Relaxed surfaces of TiReB (P-62m)

Miller indices refer to the conventional cell with roughly a = 6.2 Å, c = 3.2 Å. A slab's termination, or an adsorbate's site, needn't be the most stable one. Unless it was free, the lattice is the bulk crystal's, which may come from another functional.

A (10-10) slab (6 B, 6 Re and 6 Ti atoms), relaxed in r2SCAN:
18
Lattice="3.1089 0 0 0 6.3289 0 0 0 24.529" pbc="T T F"
Ti 1.554 1.881 7.427
Re 0 4.103 8.046
B 0 6.191 8.038
Re 0 1.555 9.421
B 1.554 3.235 9.423
Ti 1.554 5.681 9.726
Re 0 3.933 10.903
B 0 0.029 11.408
Ti 1.554 1.875 11.709
Ti 1.554 5.04 12.82
B 0 3.193 13.121
Re 0 0.768 13.626
Ti 1.554 2.516 14.803
B 1.554 0.071 15.106
Re 0 4.719 15.108
Re 0 0.939 16.484
B 0 3.026 16.491
Ti 1.554 5.046 17.102

A (10-10) slab with H added as an adsorbate (12 B, 1 H, 12 Re and 12 Ti atoms), relaxed in r2SCAN with the first 18 atoms held:
37
Lattice="6.2178 0 0 0 6.3289 0 0 0 24.529" pbc="T T F"
Ti 1.554 1.881 6.177
Ti 4.663 1.881 6.177
Re 0 4.103 6.796
Re 3.109 4.103 6.796
B 0 6.191 6.788
B 3.109 6.191 6.788
Re 0 1.555 8.171
Re 3.109 1.555 8.171
B 1.554 3.235 8.173
B 4.663 3.235 8.173
Ti 1.554 5.681 8.476
Ti 4.663 5.681 8.476
Re 0 3.933 9.653
Re 3.109 3.933 9.653
B 0 0.029 10.158
B 3.109 0.029 10.158
Ti 1.554 1.875 10.459
Ti 4.663 1.875 10.459
Ti 1.552 5.046 11.568
Ti 4.666 5.046 11.568
B 0 3.194 11.872
B 3.109 3.198 11.864
Re 0 0.779 12.379
Re 3.109 0.774 12.37
Ti 1.561 2.521 13.554
Ti 4.657 2.521 13.554
Re 0 4.723 13.842
Re 3.109 4.731 13.841
B 1.556 0.083 13.87
B 4.662 0.083 13.87
Re 3.109 0.94 15.229
B 0 3.005 15.216
Re 0 0.925 15.259
B 3.109 3.035 15.257
Ti 1.58 4.963 15.842
Ti 4.638 4.963 15.842
H 0 6.061 16.658

A (10-10) slab with H added as an adsorbate (12 B, 1 H, 12 Re and 12 Ti atoms), relaxed in r2SCAN with the first 18 atoms held:
37
Lattice="6.2178 0 0 0 6.3289 0 0 0 24.529" pbc="T T F"
Ti 1.554 1.881 6.177
Ti 4.663 1.881 6.177
Re 0 4.103 6.796
Re 3.109 4.103 6.796
B 0 6.191 6.788
B 3.109 6.191 6.788
Re 0 1.555 8.171
Re 3.109 1.555 8.171
B 1.554 3.235 8.173
B 4.663 3.235 8.173
Ti 1.554 5.681 8.476
Ti 4.663 5.681 8.476
Re 0 3.933 9.653
Re 3.109 3.933 9.653
B 0 0.029 10.158
B 3.109 0.029 10.158
Ti 1.554 1.875 10.459
Ti 4.663 1.875 10.459
Ti 1.554 5.042 11.569
Ti 4.663 5.04 11.564
B 0.003 3.193 11.866
B 3.106 3.193 11.866
Re 3.112 0.764 12.376
Re 6.215 0.764 12.376
Ti 1.554 2.512 13.545
Ti 4.663 2.51 13.534
B 1.554 0.065 13.852
B 4.663 0.086 13.881
Re 3.118 4.717 13.854
Re 6.209 4.717 13.854
Re 0.009 0.921 15.246
Re 3.1 0.921 15.246
B 3.132 3.015 15.226
B 6.194 3.015 15.226
Ti 1.554 4.92 15.828
Ti 4.663 4.968 15.856
H 1.554 0.553 16.381

A (10-10) slab with N added as an adsorbate (12 B, 1 N, 12 Re and 12 Ti atoms), relaxed in r2SCAN with the first 18 atoms held:
37
Lattice="6.2178 0 0 0 6.3289 0 0 0 24.529" pbc="T T F"
Ti 1.554 1.881 6.177
Ti 4.663 1.881 6.177
Re 0 4.103 6.796
Re 3.109 4.103 6.796
B 0 6.191 6.788
B 3.109 6.191 6.788
Re 0 1.555 8.171
Re 3.109 1.555 8.171
B 1.554 3.235 8.173
B 4.663 3.235 8.173
Ti 1.554 5.681 8.476
Ti 4.663 5.681 8.476
Re 0 3.933 9.653
Re 3.109 3.933 9.653
B 0 0.029 10.158
B 3.109 0.029 10.158
Ti 1.554 1.875 10.459
Ti 4.663 1.875 10.459
Ti 1.553 5.029 11.587
Ti 4.664 5.029 11.587
B 0 3.191 11.882
B 3.109 3.171 11.86
Re 0 0.749 12.362
Re 3.109 0.768 12.372
Ti 1.552 2.518 13.526
Ti 4.665 2.517 13.526
B 1.561 0.009 13.809
B 4.657 0.008 13.808
Re 0 4.686 13.891
Re 3.109 4.711 13.919
Re 0.001 0.901 15.154
Re 3.109 1.012 15.185
B 3.108 3.07 15.226
B -0.001 2.892 15.614
Ti 1.559 5.34 15.964
Ti 4.659 5.34 15.963
N 0 4.143 16.153

A (10-10) slab with N added as an adsorbate (12 B, 1 N, 12 Re and 12 Ti atoms), relaxed in r2SCAN with the first 18 atoms held:
37
Lattice="6.2178 0 0 0 6.3289 0 0 0 24.529" pbc="T T F"
Ti 1.554 1.881 6.177
Ti 4.663 1.881 6.177
Re 0 4.103 6.796
Re 3.109 4.103 6.796
B 0 6.191 6.788
B 3.109 6.191 6.788
Re 0 1.555 8.171
Re 3.109 1.555 8.171
B 1.554 3.235 8.173
B 4.663 3.235 8.173
Ti 1.554 5.681 8.476
Ti 4.663 5.681 8.476
Re 0 3.933 9.653
Re 3.109 3.933 9.653
B 0 0.029 10.158
B 3.109 0.029 10.158
Ti 1.554 1.875 10.459
Ti 4.663 1.875 10.459
Ti 1.554 5.044 11.578
Ti 4.664 5.044 11.578
B 0 3.186 11.868
B 3.109 3.198 11.858
Re 0 0.766 12.372
Re 3.109 0.759 12.361
Ti 1.556 2.524 13.542
Ti 4.662 2.524 13.542
Re 0 4.723 13.821
B 1.55 0.067 13.894
B 4.667 0.067 13.894
Re 3.109 4.727 13.875
Re 3.109 0.946 15.199
B 0 3.014 15.208
B 3.109 3.043 15.176
Re 0 0.923 15.263
Ti 1.448 5.035 15.951
Ti 4.77 5.035 15.951
N 0 5.889 16.81

A (10-10) slab (12 B, 12 Re and 12 Ti atoms), relaxed in r2SCAN with the first 18 atoms held:
36
Lattice="6.2178 0 0 0 6.3289 0 0 0 24.529" pbc="T T F"
Ti 1.554 1.881 6.177
Ti 4.663 1.881 6.177
Re 0 4.103 6.796
Re 3.109 4.103 6.796
B 0 6.191 6.788
B 3.109 6.191 6.788
Re 0 1.555 8.171
Re 3.109 1.555 8.171
B 1.554 3.235 8.173
B 4.663 3.235 8.173
Ti 1.554 5.681 8.476
Ti 4.663 5.681 8.476
Re 0 3.933 9.653
Re 3.109 3.933 9.653
B 0 0.029 10.158
B 3.109 0.029 10.158
Ti 1.554 1.875 10.459
Ti 4.663 1.875 10.459
Ti 1.554 5.039 11.569
Ti 4.663 5.039 11.569
B 0 3.192 11.87
B 3.109 3.192 11.87
Re 0 0.767 12.375
Re 3.109 0.767 12.375
Ti 1.554 2.516 13.552
Ti 4.663 2.515 13.553
B 1.555 0.069 13.855
B 4.663 0.069 13.855
Re 0 4.718 13.857
Re 3.109 4.718 13.857
Re 0.001 0.936 15.233
Re 3.109 0.937 15.233
B -0.001 3.021 15.24
B 3.108 3.022 15.239
Ti 1.554 5.043 15.849
Ti 4.663 5.044 15.848
